Relaxed crystal structures

Co2GeSi3 (R-3m), relaxed in r2SCAN:
{"group": "R-3m", "cell": {"a": 3.796, "c": 37.511}, "sites": [["Co", "6c", 0, 0, 0.1261], ["Co", "6c", 0, 0, 0.3778], ["Ge", "6c", 0, 0, 0.3116], ["Si", "6c", 0, 0, 0.0654], ["Si", "6c", 0, 0, 0.1873], ["Si", "6c", 0, 0, 0.439]]}

Co3Cu2Si (P21/m), relaxed in r2SCAN:
{"group": "P2_1/m", "cell": {"a": 3.96, "b": 5.557, "c": 12.015, "beta": 90.77}, "sites": [["Si", "2e", 0.2534, 0.25, 0.0809], ["Co", "2e", 0.2543, 0.75, 0.0843], ["Co", "4f", 0.7535, -0.0003, 0.0799], ["Si", "2e", 0.7611, 0.75, 0.2416], ["Co", "2e", 0.7604, 0.25, 0.2475], ["Co", "4f", 0.2616, 0.0013, 0.2422], ["Cu", "2e", 0.2702, 0.25, 0.4151], ["Cu", "2e", 0.2708, 0.75, 0.4188], ["Cu", "4f", 0.7712, -0.0046, 0.412]]}

Co3Pt4Si (Cmmm), relaxed in r2SCAN:
{"group": "Cmmm", "cell": {"a": 3.919, "b": 29.019, "c": 3.9}, "sites": [["Co", "2b", 0.5, 0, 0], ["Co", "2d", 0, 0, 0.5], ["Co", "4i", 0, 0.0476, 0], ["Co", "4j", 0, 0.4494, 0.5], ["Pt", "4j", 0, 0.1118, 0.5], ["Pt", "4i", 0, 0.3882, 0], ["Si", "4i", 0, 0.1635, 0], ["Pt", "4j", 0, 0.2127, 0.5], ["Pt", "4i", 0, 0.2871, 0]]}

Co10Ge3Si7 (P21), relaxed in r2SCAN:
{"group": "P2_1", "cell": {"a": 6.284, "b": 4.438, "c": 16.03, "beta": 101.37}, "sites": [["Ge", "2a", 0.881, 0.343, 0.0142], ["Ge", "2a", 0.491, 0.1603, 0.0541], ["Ge", "2a", 0.1104, 0.6601, 0.1565], ["Si", "2a", 0.7199, 0.8436, 0.1929], ["Si", "2a", 0.4869, 0.3467, 0.2189], ["Si", "2a", 0.0958, 0.1595, 0.2565], ["Si", "2a", 0.7076, 0.6604, 0.3533], ["Si", "2a", 0.3195, 0.8468, 0.39], ["Si", "2a", 0.0827, 0.3456, 0.4149], ["Si", "2a", 0.6941, 0.1604, 0.4511], ["Co", "2a", 0.7895, 0.8564, 0.0542], ["Co", "2a", 0.428, 0.6423, 0.0998], ["Co", "2a", 0.1787, 0.1456, 0.1131], ["Co", "2a", 0.808, 0.3555, 0.1576], ["Co", "2a", 0.4017, 0.864, 0.2562], ["Co", "2a", 0.0212, 0.6486, 0.2981], ["Co", "2a", 0.782, 0.1479, 0.312], ["Co", "2a", 0.406, 0.3603, 0.3532], ["Co", "2a", 0.9956, 0.8596, 0.4511], ["Co", "2a", 0.62, 0.6492, 0.4921]]}

Co10Ge3Si7 (P21), relaxed in r2SCAN:
{"group": "P2_1", "cell": {"a": 22.304, "b": 4.432, "c": 4.438, "beta": 90.14}, "sites": [["Co", "2a", 0.0285, 0.139, 0.8881], ["Co", "2a", 0.0786, 0.8563, 0.3928], ["Co", "2a", 0.1369, 0.3588, 0.6054], ["Co", "2a", 0.1804, 0.6434, 0.105], ["Co", "2a", 0.2368, 0.1441, 0.8879], ["Co", "2a", 0.2768, 0.8571, 0.3926], ["Co", "2a", 0.3337, 0.3562, 0.6027], ["Co", "2a", 0.3742, 0.6457, 0.1035], ["Co", "2a", 0.4309, 0.1454, 0.8944], ["Co", "2a", 0.4717, 0.8558, 0.3947], ["Ge", "2a", 0.0349, 0.3378, 0.4056], ["Ge", "2a", 0.072, 0.6586, 0.9038], ["Ge", "2a", 0.1393, 0.1556, 0.0919], ["Si", "2a", 0.1765, 0.839, 0.5889], ["Si", "2a", 0.2385, 0.3452, 0.4064], ["Si", "2a", 0.2748, 0.6579, 0.9039], ["Si", "2a", 0.3356, 0.1576, 0.0911], ["Si", "2a", 0.3722, 0.8438, 0.5917], ["Si", "2a", 0.433, 0.3437, 0.4058], ["Si", "2a", 0.4696, 0.6575, 0.9064]]}

Co10Ge3Si7 (Pmc21), relaxed in r2SCAN:
{"group": "Pmc2_1", "cell": {"a": 14.982, "b": 5.994, "c": 5.318}, "sites": [["Co", "2a", 0, 0.947, 0.003], ["Co", "4c", 0.1104, 0.5512, 0.9947], ["Co", "4c", 0.2112, 0.9474, 0.0017], ["Co", "4c", 0.3053, 0.5513, 0.9968], ["Co", "4c", 0.4031, 0.948, 0.0028], ["Co", "2b", 0.5, 0.5518, 0.9973], ["Ge", "2a", 0, 0.3233, 0.1934], ["Ge", "4c", 0.1055, 0.1827, 0.8086], ["Si", "4c", 0.208, 0.3106, 0.1883], ["Si", "4c", 0.3064, 0.191, 0.8121], ["Si", "4c", 0.4028, 0.3102, 0.1883], ["Si", "2b", 0.5, 0.1901, 0.812]]}
